Relaxed point defects in BaGaSmSrS5 (Ima2)

Each is one defect in a periodic cell, named by the atoms that it adds and removes. Nearby atoms may have rearranged, and its site needn't be the most stable one. Unless it was free, the lattice is the bulk crystal's, which may come from another functional.

Sm in place of one S atom (Ba8Ga8S39Sm9Sr8, charge -1), relaxed in r2SCAN:
72
Lattice="0 -8.0438 7.9609 0 -8.0438 -7.9609 13.5225 0 0" pbc="T T T"
Sm 3.41 -8.176 -7.578
S 1.633 -7.158 -5.663
S 5.087 -7.049 -5.289
Sr 10.064 -6.65 -5.337
S 12.081 -9.362 -5.185
S 8.288 -9.256 -5.124
Sr 3.42 -9.637 -4.741
S 10.198 -11.907 -4.053
Ga 0.091 -8.044 -4.15
Ga 6.714 -8.018 -4.028
Ba 6.951 -11.97 -3.859
S 3.186 -4.271 -3.814
S 12.104 -6.834 -2.962
S 8.212 -6.825 -2.872
Sm 10.195 -9.245 -2.747
S 5.338 -9.093 -2.586
S 1.532 -8.998 -2.643
Sm 3.432 -6.789 -2.47
Sr 10.167 -13.295 -1.403
Sr 10.162 -5.274 -1.369
Sr 3.419 -3.084 -1.318
S 8.266 -2.756 -1.269
S 12.121 -2.732 -1.279
Sr 3.449 -10.843 -1.163
S 12.092 -10.734 -1.241
S 8.497 -10.642 -1.239
S 1.482 -13.309 -1.111
S 1.482 -5.422 -0.952
S 5.326 -5.329 -0.975
S 4.676 -14.071 -0.62
Ga 6.519 -12.119 -0.479
Ba 13.127 -15.932 -0.08
Ga 13.519 -12.02 -0.069
S 10.156 -7.999 -0.126
S 10.135 -0.16 -0.062
Ba 7.131 -16.013 -0.028
Ga 0.075 -3.904 -0.016
Ga 6.734 -3.831 -0.007
Ba 6.832 -8.075 0.054
S 3.415 -7.956 0.072
Ba 13.439 -8.036 0.109
S 8.192 -13.108 1.023
S 5.252 -2.428 1.035
S 11.943 -13.109 1.11
Sm 10.052 -10.725 1.123
S 1.388 -10.856 1.248
S 12.033 -4.989 1.169
S 8.238 -4.939 1.235
S 1.688 -2.871 1.208
S 5.208 -10.98 1.286
Sm 10.164 -2.706 1.284
Sm 3.285 -5.481 1.403
Sm 3.273 -13.061 1.559
S 11.723 -9.273 2.642
Sr 10.158 -6.715 2.61
Sr 3.314 -9.399 2.804
S 8.194 -9.291 2.804
S 5.354 -6.764 2.806
S 1.52 -6.839 2.924
Ba 6.847 -12.09 3.82
Ba 13.287 -11.979 3.834
S 10.076 -11.919 3.903
Ga 6.735 -8.079 4.01
Ba 13.439 -4.176 4.018
Ga 0.182 -8.637 4.13
S 3.605 -4.172 4.066
S 12.02 -7.043 5.045
Sm 10.149 -9.327 5.103
S 8.281 -6.901 5.124
Sm 3.482 -6.68 5.054
S 5.223 -9.128 5.279
S 2.025 -8.729 6.091

Sm in place of one S atom (Ba8Ga8S39Sm9Sr8, charge -3), relaxed in r2SCAN:
72
Lattice="0 -8.0438 7.9609 0 -8.0438 -7.9609 13.5225 0 0" pbc="T T T"
Sm 3.234 -8.091 -7.59
S 5.13 -7.103 -5.646
Sr 10.237 -6.625 -5.353
S 8.18 -9.379 -5.185
S 1.656 -7.044 -5.243
S 11.989 -9.255 -5.111
Sr 3.348 -9.642 -4.745
Ga 6.663 -8.025 -4.158
S 10.088 -11.943 -4.092
Ga 0.038 -8.048 -3.987
S 3.302 -4.152 -3.718
S 8.191 -6.833 -3.004
S 12.108 -6.765 -2.892
Sm 10.079 -9.237 -2.775
S 5.211 -8.952 -2.666
S 1.44 -9.081 -2.551
Sm 3.287 -6.75 -2.456
Sr 10.18 -13.379 -1.493
S 5.489 -13.253 -1.359
Sr 10.13 -5.247 -1.401
S 8.147 -10.669 -1.306
S 11.795 -10.637 -1.318
S 12.065 -2.742 -1.323
Sr 3.339 -10.924 -1.182
Sr 3.387 -3.036 -1.189
S 8.203 -2.703 -1.216
S 5.34 -5.361 -1.1
S 1.501 -5.36 -0.796
S 2.245 -13.855 -0.561
Ga 0.209 -12.1 -0.538
S 10.086 -7.958 -0.242
Ba 13.165 -15.933 -0.052
Ga 6.77 -11.983 -0.097
Ba 7.234 -15.851 -0.015
Ga 6.702 -3.905 -0.019
Ga 0.053 -3.789 -0.017
S 10.2 -0.168 -0.042
Ba 13.448 -8.067 0.117
S 3.409 -7.977 0.056
Ba 6.814 -8.003 0.062
S 12.056 -13.093 0.96
Sm 10.155 -10.699 1.015
S 8.344 -13.086 1.077
S 8.27 -5.029 1.128
S 1.479 -10.916 1.21
S 12.039 -4.927 1.181
S 1.455 -2.415 1.151
S 5.287 -10.942 1.256
S 5.108 -3.003 1.325
Sm 10.12 -2.709 1.265
Sm 3.434 -5.547 1.491
Sm 3.398 -12.994 1.713
S 8.392 -9.319 2.521
S 11.784 -9.262 2.541
Sr 10.133 -6.788 2.54
Sr 3.309 -9.377 2.846
S 1.513 -6.884 2.924
S 5.295 -6.88 2.918
Ba 13.314 -11.959 3.691
Ba 6.979 -12.008 3.838
S 10.136 -11.94 3.907
Ba 6.885 -4.188 3.947
Ba 13.361 -4.077 4.03
Ga 0.223 -8.665 4.093
S 3.13 -4.172 4.084
Ga 6.503 -8.727 4.154
Sm 10.151 -9.322 4.992
S 8.295 -7.143 5.006
S 12.071 -7.064 5.017
Sm 3.412 -6.68 5.15
S 1.87 -8.819 5.946
S 4.972 -8.711 6.328

Sm in place of one S atom (Ba8Ga8S39Sm9Sr8, charge +2, atomic moments summing to 0.6 μB), loosely relaxed in r2SCAN:
72
Lattice="0 -8.0438 7.9609 0 -8.0438 -7.9609 13.5225 0 0" pbc="T T T"
Sr 10.089 -6.7 -5.319
S 8.247 -9.325 -5.151
Sr 3.439 -9.486 -5.106
S 12.005 -9.302 -5.14
S 5.215 -7.083 -4.593
Ga 0.192 -7.705 -4.393
S 3.022 -4.676 -4.338
S 10.149 -11.937 -3.955
Ba 13.493 -11.947 -4.028
Ba 6.939 -4.034 -3.818
Ba 13.279 -3.938 -3.759
Ga 6.846 -8.309 -3.723
S 1.551 -9.004 -2.861
S 12.045 -6.946 -2.866
Sm 10.227 -9.266 -2.828
S 8.345 -7.002 -2.73
S 5.412 -9.458 -2.463
Sm 3.426 -6.933 -2.404
Sr 10.123 -13.356 -1.284
S 1.215 -13.321 -1.331
S 5.419 -13.306 -1.333
Sr 3.348 -2.779 -1.252
Sr 3.269 -10.886 -1.172
Sr 10.192 -5.392 -1.247
S 1.507 -5.236 -1.158
S 5.27 -5.239 -1.19
S 11.894 -10.677 -1.146
S 8.287 -2.865 -1.148
S 11.964 -2.854 -1.12
S 8.463 -10.807 -1.026
Ga 13.399 -11.898 -0.193
Ga 6.835 -11.938 -0.123
Ba 13.494 -7.977 -0.063
Ba 13.258 -0.25 -0.069
Ba 6.908 -0.216 -0.065
Ga 6.763 -4.06 0.031
Ga 0.011 -4.05 0.047
S 10.087 -0.179 -0.014
S 10.177 -8.111 0.056
Ba 6.832 -8.015 0.099
S 3.363 -7.903 0.13
S 3.206 -15.646 0.345
S 12.171 -13.231 1.197
S 1.295 -10.836 1.155
S 5.369 -10.816 1.193
S 1.518 -2.859 1.185
S 5.236 -2.896 1.174
S 7.784 -13.445 1.287
Sm 10.189 -10.56 1.306
S 8.258 -5.151 1.254
S 12.032 -5.131 1.268
Sm 4.716 -13.516 1.367
Sm 3.351 -5.332 1.358
Sm 10.158 -2.758 1.374
Sm 1.547 -13.714 1.528
Sr 3.313 -9.371 2.683
Sr 10.149 -6.728 2.751
S 8.212 -9.33 2.882
S 12.033 -9.305 2.909
S 1.464 -6.752 2.888
S 5.238 -6.772 2.885
S 10.096 -11.921 3.876
Ga 6.711 -8.052 4.003
Ga 13.515 -8.008 4.02
S 3.345 -4.186 3.976
Ba 6.803 -4.061 3.96
S 5.163 -9.164 5.214
S 1.525 -9.14 5.23
S 8.272 -7.004 5.214
S 11.931 -7.026 5.242
Sm 10.095 -9.355 5.262
Sm 3.324 -6.638 5.294

Sm in place of one S atom (Ba8Ga8S39Sm9Sr8, charge +4, atomic moments summing to 0.6 μB), loosely relaxed in r2SCAN:
72
Lattice="0 -8.0438 7.9609 0 -8.0438 -7.9609 13.5225 0 0" pbc="T T T"
Ba 6.971 -8.053 -7.935
S 2.464 -7.689 -7.004
S 12.252 -9.188 -5.355
Sr 10.215 -6.768 -5.274
Sr 3.664 -9.516 -5.143
S 8.278 -9.308 -5.13
S 5.286 -6.734 -5.102
Sm 0.721 -7.08 -5.025
S 2.434 -5.13 -4.281
S 10.223 -11.832 -3.981
Ga 6.805 -7.978 -4.035
Ba 7.006 -4.053 -3.996
Ga 12.788 -8.984 -3.097
S 1.585 -8.925 -3.019
S 12.246 -6.762 -2.916
S 8.335 -6.926 -2.794
S 5.391 -9.15 -2.709
Sm 9.851 -9.416 -2.614
Sm 3.665 -6.84 -2.466
Sr 10.159 -13.347 -1.303
S 1.587 -13.229 -1.302
Sr 3.386 -10.694 -1.334
Sr 10.221 -5.332 -1.312
S 5.346 -5.101 -1.342
Sr 3.322 -2.73 -1.242
S 8.315 -2.726 -1.24
S 5.294 -13.502 -1.082
S 8.146 -10.827 -1.09
S 1.616 -5.299 -1.062
S 12.016 -2.826 -1.134
S 11.999 -10.954 -0.883
S 10.16 -8.171 -0.078
Ga 6.841 -3.945 -0.083
S 10.169 -0.132 -0.056
Ba 6.836 -7.958 0.044
S 3.496 -7.898 0.027
Ga 0.085 -4.031 0.019
Ga 6.735 -12.171 0.074
Ga 0.141 -12.138 0.062
Ba 0.038 -7.945 0.092
S 5.304 -2.814 1.047
Sm 3.442 -13.235 1.146
S 8.394 -13.157 1.201
S 1.612 -10.867 1.157
S 8.304 -5.052 1.166
S 12.045 -5.121 1.199
S 5.277 -11.029 1.33
Sm 10.044 -10.622 1.299
Sm 3.409 -5.272 1.262
S 1.608 -2.97 1.26
Sm 10.215 -2.689 1.307
S 12.542 -13.544 1.416
Sr 3.453 -9.194 2.613
S 12.025 -9.17 2.749
Sr 10.124 -6.691 2.654
S 8.199 -9.253 2.844
S 1.538 -6.721 2.778
S 5.327 -6.725 2.798
S 10.198 -11.859 3.878
Ga 0.027 -7.969 3.903
Ba 0.02 -4.104 3.891
S 3.516 -4.136 3.936
Ga 6.724 -8.006 4.034
Ba 6.849 -4.04 3.951
Ba 13.303 -11.647 4.075
S 1.601 -9.078 5.101
S 12.004 -6.855 5.065
Sm 3.427 -6.571 5.081
Sm 10.105 -9.298 5.223
S 8.291 -6.909 5.179
S 5.135 -9.038 5.25
Ba 13.299 -8.149 7.546

Sm in place of one S atom (Ba8Ga8S39Sm9Sr8, charge -2, atomic moments summing to 0.6 μB), relaxed in r2SCAN:
72
Lattice="0 -8.0438 7.9609 0 -8.0438 -7.9609 13.5225 0 0" pbc="T T T"
Sm 3.212 -8.14 -7.595
S 5.157 -7.1 -5.611
Sr 10.239 -6.625 -5.35
S 8.168 -9.385 -5.177
S 1.685 -7.029 -5.201
S 12 -9.267 -5.117
Sr 3.358 -9.647 -4.745
S 10.083 -11.941 -4.087
Ga 6.678 -8.039 -4.137
Ga 0.034 -8.058 -3.994
S 3.349 -4.164 -3.765
S 8.186 -6.831 -3.004
S 12.111 -6.78 -2.891
Sm 10.078 -9.249 -2.766
S 5.223 -8.963 -2.665
S 1.438 -9.089 -2.562
Sm 3.288 -6.768 -2.47
Sr 10.18 -13.385 -1.488
Sr 10.128 -5.249 -1.403
S 5.428 -13.236 -1.277
S 8.141 -10.669 -1.295
S 11.798 -10.64 -1.304
S 12.078 -2.744 -1.339
Sr 3.342 -10.888 -1.182
Sr 3.423 -3.036 -1.247
S 8.193 -2.701 -1.216
S 5.332 -5.361 -1.106
S 1.513 -5.332 -0.832
S 2.198 -13.899 -0.545
Ga 0.192 -12.11 -0.545
S 10.082 -7.963 -0.238
Ba 13.146 -15.956 -0.057
Ga 6.775 -11.972 -0.074
Ba 7.245 -15.848 0.007
S 3.397 -7.963 0.045
Ga 6.706 -3.911 -0.019
Ga 0.041 -3.798 -0.027
S 10.193 -0.179 -0.036
Ba 13.426 -8.054 0.098
Ba 6.823 -7.992 0.069
S 12.061 -13.101 0.961
Sm 10.152 -10.706 1.028
S 8.346 -13.084 1.085
S 8.258 -5.03 1.141
S 1.481 -2.452 1.14
S 1.516 -10.957 1.202
S 12.033 -4.932 1.174
S 5.305 -10.898 1.271
S 5.103 -2.983 1.302
Sm 10.11 -2.717 1.271
Sm 3.423 -5.513 1.465
Sm 3.449 -12.982 1.657
S 8.389 -9.316 2.538
S 11.79 -9.267 2.544
Sr 10.126 -6.789 2.548
Sr 3.292 -9.336 2.809
S 1.521 -6.855 2.923
S 5.269 -6.878 2.924
Ba 13.323 -11.969 3.69
Ba 6.977 -12.014 3.845
S 10.138 -11.942 3.909
Ba 6.872 -4.201 3.977
Ba 13.356 -4.079 4.024
Ga 0.214 -8.652 4.061
S 3.139 -4.165 4.098
Ga 6.512 -8.727 4.15
Sm 10.141 -9.325 4.997
S 8.276 -7.135 5.021
S 12.07 -7.078 5.014
Sm 3.412 -6.665 5.134
S 1.874 -8.81 5.928
S 4.968 -8.649 6.357

Sm in place of one Ba atom (Ba7Ga8S40Sm9Sr8, charge +1), relaxed in r2SCAN:
72
Lattice="0 -8.0438 7.9609 0 -8.0438 -7.9609 13.5225 0 0" pbc="T T T"
S 12.367 -9.157 -5.695
Sr 3.345 -9.294 -5.272
Sr 10.137 -6.752 -5.259
S 8.3 -9.256 -5.108
S 5.31 -6.707 -5.103
S 1.554 -6.706 -4.983
Ga 0.016 -8.097 -4.091
Ba 6.713 -12.047 -3.972
S 10.313 -11.741 -3.99
Ga 6.764 -8.012 -3.981
S 3.378 -4.094 -3.956
Ba 0.037 -4.034 -3.974
Ba 6.718 -4.01 -3.932
S 1.448 -9.219 -2.784
S 5.228 -9.114 -2.792
S 11.921 -7.151 -2.848
S 8.25 -6.929 -2.709
Sm 3.374 -6.693 -2.671
Sm 10.012 -9.324 -2.537
Sr 10.092 -13.267 -1.328
Sr 3.403 -10.751 -1.286
Sr 10.16 -5.309 -1.293
S 1.4 -5.323 -1.212
Sr 3.377 -2.717 -1.248
S 1.334 -13.575 -1.068
S 5.26 -13.316 -1.128
S 8.168 -10.798 -1.147
S 5.276 -5.267 -1.097
S 8.258 -2.722 -1.127
S 12.127 -2.562 -1.107
S 11.979 -10.785 -1.009
Ba 6.712 -16.065 0.019
S 3.428 -15.94 0.046
Ga 6.731 -12.075 0.046
Ga 13.511 -12.104 -0.013
Ba 0.002 -8.059 -0.009
Ba 6.718 -8.027 0.03
S 3.35 -7.892 -0.017
Ga 0.039 -3.967 -0.025
Ga 6.773 -3.993 0.035
S 10.102 -8.176 0.054
S 12.077 -13.413 1.105
S 8.303 -13.129 1.226
S 1.53 -11.022 1.179
S 5.229 -10.962 1.24
S 11.993 -5.056 1.152
S 1.633 -3.089 1.248
Sm 3.358 -13.405 1.32
Sm 10.109 -10.738 1.34
Sm 3.396 -5.362 1.313
S 8.314 -5.055 1.253
S 5.259 -2.914 1.265
Sm 10.191 -2.667 1.311
Sr 3.376 -9.333 2.705
Sr 10.152 -6.725 2.682
S 12.054 -9.314 2.845
S 5.297 -6.774 2.814
S 8.229 -9.336 2.867
S 1.498 -6.844 2.877
S 10.218 -11.941 3.973
Ga 0.003 -8.071 4.014
Ga 6.751 -8.025 3.986
S 3.369 -4.21 4.039
Ba 0.061 -4.012 3.959
Sm 10.106 -9.38 5.23
S 5.222 -9.104 5.206
S 11.959 -6.959 5.205
S 8.285 -6.918 5.164
Sm 3.359 -6.74 5.339
S 1.386 -9.017 5.483
Sm 13.06 -7.895 7.709
S 10.212 -8.135 7.865

Sm in place of one Sr atom (Ba8Ga8S40Sm9Sr7, charge +1), relaxed in r2SCAN:
72
Lattice="0 -8.0438 7.9609 0 -8.0438 -7.9609 13.5225 0 0" pbc="T T T"
Ba 6.766 -8.031 -7.932
Ba 13.515 -8.035 -7.933
Sr 3.384 -9.318 -5.274
Sr 10.143 -6.75 -5.269
S 8.224 -9.313 -5.127
S 12.061 -9.315 -5.126
S 1.488 -6.751 -5.117
S 5.275 -6.749 -5.117
Ba 6.765 -12.063 -3.967
Ba 13.513 -12.061 -3.967
S 10.141 -11.908 -3.987
Ga 0.004 -8.033 -3.98
Ga 6.757 -8.031 -3.98
S 3.38 -4.095 -4.035
Ba 6.779 -4.024 -3.97
Ba 13.501 -4.022 -3.966
S 1.544 -9.091 -2.757
S 5.217 -9.092 -2.76
S 8.288 -6.951 -2.77
S 11.996 -6.949 -2.774
Sm 10.141 -9.349 -2.677
Sm 3.38 -6.702 -2.709
Sr 10.144 -13.348 -1.293
Sr 3.384 -10.769 -1.302
Sr 10.145 -5.3 -1.288
Sr 3.382 -2.742 -1.265
S 8.225 -10.79 -1.157
S 12.059 -10.79 -1.156
S 1.498 -13.309 -1.104
S 5.267 -13.314 -1.105
S 1.5 -5.31 -1.142
S 5.263 -5.312 -1.143
S 8.211 -2.74 -1.144
S 12.075 -2.738 -1.146
S 3.38 -15.948 -0.042
Ga 6.763 -12.046 0.009
Ga 13.521 -12.044 0.01
S 10.142 -8.198 -0.01
Ba 6.781 -8.037 -0.001
Ba 13.498 -8.038 -0.002
Ga 0.01 -4.029 -0.004
Ga 6.751 -4.032 -0.003
S 10.141 -0.15 -0.008
S 3.381 -7.959 0.1
S 8.28 -13.138 1.221
S 12.004 -13.14 1.218
S 1.538 -10.939 1.246
S 5.221 -10.941 1.242
S 8.273 -5.11 1.22
S 12.012 -5.109 1.218
S 1.529 -2.948 1.225
S 5.232 -2.947 1.221
Sm 3.382 -13.383 1.299
Sm 10.14 -10.747 1.299
Sm 3.381 -5.326 1.303
Sm 10.141 -2.695 1.313
Sm 3.384 -9.327 2.648
Sr 10.145 -6.757 2.688
S 8.247 -9.306 2.831
S 12.035 -9.311 2.837
S 1.537 -6.873 2.803
S 5.224 -6.874 2.805
S 10.14 -11.904 3.978
Ga 6.764 -8.059 3.972
Ga 13.519 -8.059 3.97
S 3.38 -4.201 3.97
S 1.599 -9.181 5.068
S 5.165 -9.186 5.067
S 8.256 -6.964 5.207
S 12.03 -6.961 5.205
Sm 10.143 -9.372 5.289
Sm 3.381 -6.722 5.285

Ga in place of one S atom (Ba8Ga9S39Sm8Sr8, charge +1), loosely relaxed in r2SCAN:
72
Lattice="0 -8.0438 7.9609 0 -8.0438 -7.9609 13.5225 0 0" pbc="T T T"
Ga 1.157 -6.385 -5.593
Sr 3.444 -9.326 -5.265
Sr 10.214 -6.763 -5.245
S 8.229 -9.301 -5.148
S 11.99 -9.346 -4.988
S 5.241 -6.744 -5.049
S 2.595 -4.873 -4.315
Ga 13.516 -7.819 -4.056
Ba 6.781 -12.047 -3.968
S 10.09 -11.942 -3.95
Ga 6.774 -8.02 -3.995
Ba 6.925 -4.032 -3.984
Ba 13.518 -12.018 -3.939
Ba 13.293 -3.85 -3.705
S 1.599 -8.98 -2.863
S 8.31 -6.953 -2.777
Sm 10.166 -9.363 -2.658
S 5.303 -9.15 -2.733
S 11.945 -7.016 -2.618
Sm 3.488 -6.835 -2.505
Sr 3.373 -10.758 -1.358
S 5.301 -5.115 -1.362
Sr 10.107 -13.376 -1.312
S 1.5 -13.342 -1.269
S 5.366 -13.32 -1.25
Sr 10.126 -5.313 -1.22
Sr 3.371 -2.671 -1.196
S 8.227 -10.746 -1.094
S 8.257 -2.723 -1.116
S 11.945 -10.973 -0.964
S 1.534 -5.251 -1.032
S 11.99 -2.781 -1.034
Ga 0.097 -12.124 0.04
Ga 6.78 -12.071 0.017
S 10.138 -8.181 0.03
Ba 13.516 -8.059 -0.002
Ba 6.812 -8.007 0.02
Ga 6.757 -4.009 -0.027
S 10.199 -0.116 0.013
Ba 6.822 -0.02 0.021
S 3.49 -7.841 0.056
Ga 0.011 -4.035 0.097
Sm 3.494 -13.469 1.044
S 1.575 -10.813 1.021
S 8.368 -13.153 1.195
S 8.239 -5.136 1.2
S 5.237 -2.966 1.227
S 5.235 -11.081 1.293
Sm 10.071 -10.643 1.302
S 12.007 -5.115 1.297
S 1.494 -2.839 1.265
Sm 3.351 -5.281 1.363
Sm 10.171 -2.685 1.369
S 12.543 -13.424 1.518
Sr 3.378 -9.281 2.602
Sr 10.12 -6.739 2.719
S 8.224 -9.287 2.833
S 12.028 -9.296 2.842
S 1.482 -6.752 2.843
S 5.279 -6.739 2.873
S 10.129 -11.893 3.967
Ga 6.719 -8.066 3.984
Ga 0.006 -8.033 3.959
S 3.386 -4.139 3.958
S 5.2 -9.3 5.055
S 1.546 -9.204 5.108
S 8.258 -7.027 5.231
S 12.007 -6.969 5.2
Sm 3.41 -6.735 5.237
Sm 10.126 -9.331 5.314
Ba 0.005 -8.147 7.83
S 3.505 -7.963 7.859

Ga in place of one S atom (Ba8Ga9S39Sm8Sr8, charge +3), relaxed in r2SCAN:
72
Lattice="0 -8.0438 7.9609 0 -8.0438 -7.9609 13.5225 0 0" pbc="T T T"
Ba 6.962 -8.052 -7.9
S 2.615 -7.614 -7.23
Ga 1.19 -6.726 -5.584
Sr 10.27 -6.766 -5.279
Sr 3.476 -9.449 -5.103
S 11.968 -9.432 -5.052
S 8.273 -9.316 -5.125
S 5.282 -6.743 -5.093
S 2.449 -5.187 -4.405
Ga 0 -8.093 -4.065
Ba 13.473 -12.067 -3.951
Ba 6.83 -12.042 -3.983
S 10.107 -11.955 -3.954
Ga 6.811 -7.995 -4.026
Ba 7.021 -4.104 -3.984
S 1.577 -9.056 -2.763
S 8.346 -6.952 -2.797
Sm 10.151 -9.372 -2.692
S 5.366 -9.138 -2.721
S 12.034 -7.025 -2.747
Sm 3.561 -6.899 -2.464
S 5.252 -5.061 -1.362
Sr 10.114 -13.36 -1.328
S 1.611 -13.147 -1.319
Sr 3.423 -10.693 -1.328
Sr 10.17 -5.362 -1.277
S 8.265 -2.752 -1.215
Sr 3.296 -2.666 -1.163
S 5.351 -13.435 -1.135
S 8.211 -10.753 -1.12
S 1.566 -5.233 -1.111
S 11.948 -2.893 -1.11
S 11.958 -11.009 -0.876
Ba 13.268 -0.271 -0.219
Ga 6.755 -3.954 -0.063
Ga 6.811 -12.097 0.018
S 10.134 -8.168 -0.014
Ba 6.838 -7.966 0.014
Ba 13.505 -8.043 -0.001
S 10.151 -0.157 -0.016
Ga 0.16 -12.109 0.06
S 3.503 -7.853 0.067
Ga 0.019 -4.079 0.062
Sm 3.559 -13.152 1.09
S 5.248 -2.795 1.117
S 8.405 -13.154 1.186
S 1.633 -10.845 1.162
S 8.226 -5.095 1.171
S 5.333 -10.971 1.306
Sm 10.012 -10.596 1.286
Sm 3.366 -5.269 1.296
S 12.012 -5.163 1.255
S 1.492 -2.909 1.276
Sm 10.124 -2.76 1.326
S 12.81 -13.648 1.464
Sr 3.428 -9.173 2.632
Sr 10.101 -6.721 2.704
S 12.031 -9.264 2.811
S 1.494 -6.708 2.814
S 5.305 -6.715 2.832
S 8.167 -9.29 2.882
S 10.189 -11.906 3.862
Ga 0.005 -8 3.932
S 3.486 -4.125 3.918
Ga 6.693 -8.02 4.051
Ba 13.291 -11.859 4.152
S 1.567 -9.117 5.13
Sm 3.379 -6.555 5.103
S 8.271 -6.982 5.223
S 12.002 -6.948 5.174
Sm 10.106 -9.339 5.251
S 5.09 -9.022 5.277

Ga in place of one S atom (Ba8Ga9S39Sm8Sr8, charge +5), relaxed in r2SCAN:
72
Lattice="0 -8.0438 7.9609 0 -8.0438 -7.9609 13.5225 0 0" pbc="T T T"
Ba 6.958 -7.997 -7.902
S 2.587 -7.745 -7.291
Ga 0.99 -6.998 -5.748
Sr 10.199 -6.744 -5.255
Sr 3.466 -9.428 -5.065
S 8.306 -9.272 -5.095
S 5.268 -6.701 -5.058
S 11.759 -9.88 -4.818
S 2.183 -5.61 -4.437
S 10.594 -11.48 -4.064
Ba 6.718 -11.983 -3.99
Ga 13.474 -8.27 -3.978
Ga 6.792 -7.991 -4.021
Ba 6.982 -4.056 -3.962
S 12.005 -7.064 -2.794
S 1.574 -9.089 -2.708
S 5.363 -9.138 -2.699
S 8.267 -6.888 -2.745
Sm 10.024 -9.163 -2.499
Sm 3.582 -6.888 -2.431
Sr 3.448 -10.729 -1.255
Sr 10.181 -5.336 -1.307
S 5.228 -5.024 -1.272
Sr 10.225 -13.423 -1.176
S 1.631 -13.198 -1.249
S 8.237 -10.863 -1.192
S 11.961 -2.871 -1.179
S 8.252 -2.703 -1.245
S 5.321 -13.459 -1.099
S 1.595 -5.167 -1.136
Sr 3.295 -2.527 -1.075
S 11.966 -10.994 -0.805
Ga 6.791 -12.121 0.023
S 10.079 -8.133 0.033
Ba 0.025 -8.028 0.009
Ga 6.759 -3.897 -0.026
S 10.208 -0.134 -0.032
Ga 0.161 -12.121 0.102
Ba 6.791 -7.96 0.054
S 3.477 -7.874 0.066
Ga 0.028 -4.057 0.053
Sm 10.055 -2.689 1.082
Sm 3.504 -13.247 1.172
S 8.387 -13.148 1.214
S 11.984 -5.122 1.205
S 8.272 -4.98 1.231
S 5.282 -2.715 1.159
S 5.306 -11.026 1.324
S 1.646 -10.944 1.289
Sm 9.994 -10.614 1.311
Sm 3.388 -5.241 1.256
S 1.47 -2.909 1.317
S 12.727 -13.749 1.385
Sr 3.475 -9.16 2.623
Sr 10.134 -6.765 2.608
S 12.026 -9.275 2.781
S 1.538 -6.731 2.759
S 5.326 -6.691 2.811
S 8.172 -9.263 2.911
Ga 0.022 -8 3.847
S 10.19 -11.906 3.859
S 3.5 -4.125 3.931
Ba 0.229 -4.137 4.036
Ba 13.325 -11.869 4.086
Ga 6.741 -7.929 4.067
S 1.589 -9.133 5.04
S 12.002 -6.859 5.029
S 8.351 -6.787 5.134
Sm 3.418 -6.568 5.101
Sm 10.112 -9.325 5.181
S 5.155 -8.971 5.296
Ba 13.307 -8.26 7.474

Ga in place of one S atom (Ba8Ga9S39Sm8Sr8, charge -1), loosely relaxed in r2SCAN:
72
Lattice="0 -8.0438 7.9609 0 -8.0438 -7.9609 13.5225 0 0" pbc="T T T"
Sr 3.425 -9.291 -5.282
Sr 10.173 -6.773 -5.227
S 5.435 -6.733 -5.183
Ga 1.662 -6.52 -5.191
S 8.264 -9.319 -5.118
S 12.061 -9.217 -5.062
S 2.89 -4.582 -4.154
Ba 6.76 -12.05 -3.984
Ba 0.016 -11.95 -3.951
S 10.139 -11.914 -3.974
Ga 6.796 -8.021 -3.992
Ba 6.859 -4.06 -3.987
Ga 0.069 -7.737 -3.901
S 5.272 -9.159 -2.797
S 1.473 -9.184 -2.741
S 8.297 -6.963 -2.726
Sm 3.376 -6.867 -2.663
Sm 10.178 -9.351 -2.64
S 11.893 -6.997 -2.595
S 1.457 -13.306 -1.25
S 5.347 -13.332 -1.252
Sr 10.134 -13.342 -1.297
Sr 3.365 -10.767 -1.305
S 5.267 -5.234 -1.264
Sr 3.329 -2.751 -1.28
Sr 10.119 -5.272 -1.221
S 8.213 -10.777 -1.136
S 12.013 -10.824 -1.121
S 8.247 -2.732 -1.12
S 12.052 -2.737 -1.126
S 1.498 -5.331 -1.039
Ba 0.01 -16.016 0.048
Ga 0.022 -12.11 0.036
Ga 6.759 -12.082 0.006
S 10.105 -8.201 0.046
Ba 13.508 -8.085 0.007
Ba 6.763 -8.037 0.012
S 3.442 -7.897 0.026
Ga 0.004 -4.026 0.02
Ga 6.747 -4.038 -0.041
S 10.156 -0.133 0.002
Ba 6.782 -0.017 0.017
Sm 3.47 -13.477 1.128
S 1.48 -10.846 1.111
S 8.317 -13.154 1.193
S 11.933 -13.106 1.212
S 8.246 -5.119 1.219
S 5.224 -2.958 1.186
S 1.517 -2.875 1.207
S 5.236 -11.033 1.259
Sm 10.124 -10.742 1.269
Sm 3.359 -5.332 1.309
S 11.986 -5.057 1.264
Sm 10.212 -2.65 1.365
Sr 3.346 -9.317 2.617
Sr 10.131 -6.749 2.71
S 8.241 -9.326 2.837
S 11.998 -9.282 2.847
S 1.456 -6.753 2.837
S 5.274 -6.784 2.864
S 3.395 -4.173 3.94
Ba 13.34 -12.011 3.992
S 10.097 -11.911 3.99
Ga 6.74 -8.097 3.974
Ga 13.509 -8.032 3.975
S 5.209 -9.296 5.078
S 1.521 -9.163 5.137
S 8.26 -7.006 5.208
S 11.995 -6.977 5.226
Sm 3.371 -6.734 5.243
Sm 10.133 -9.343 5.304
S 3.438 -7.958 7.83
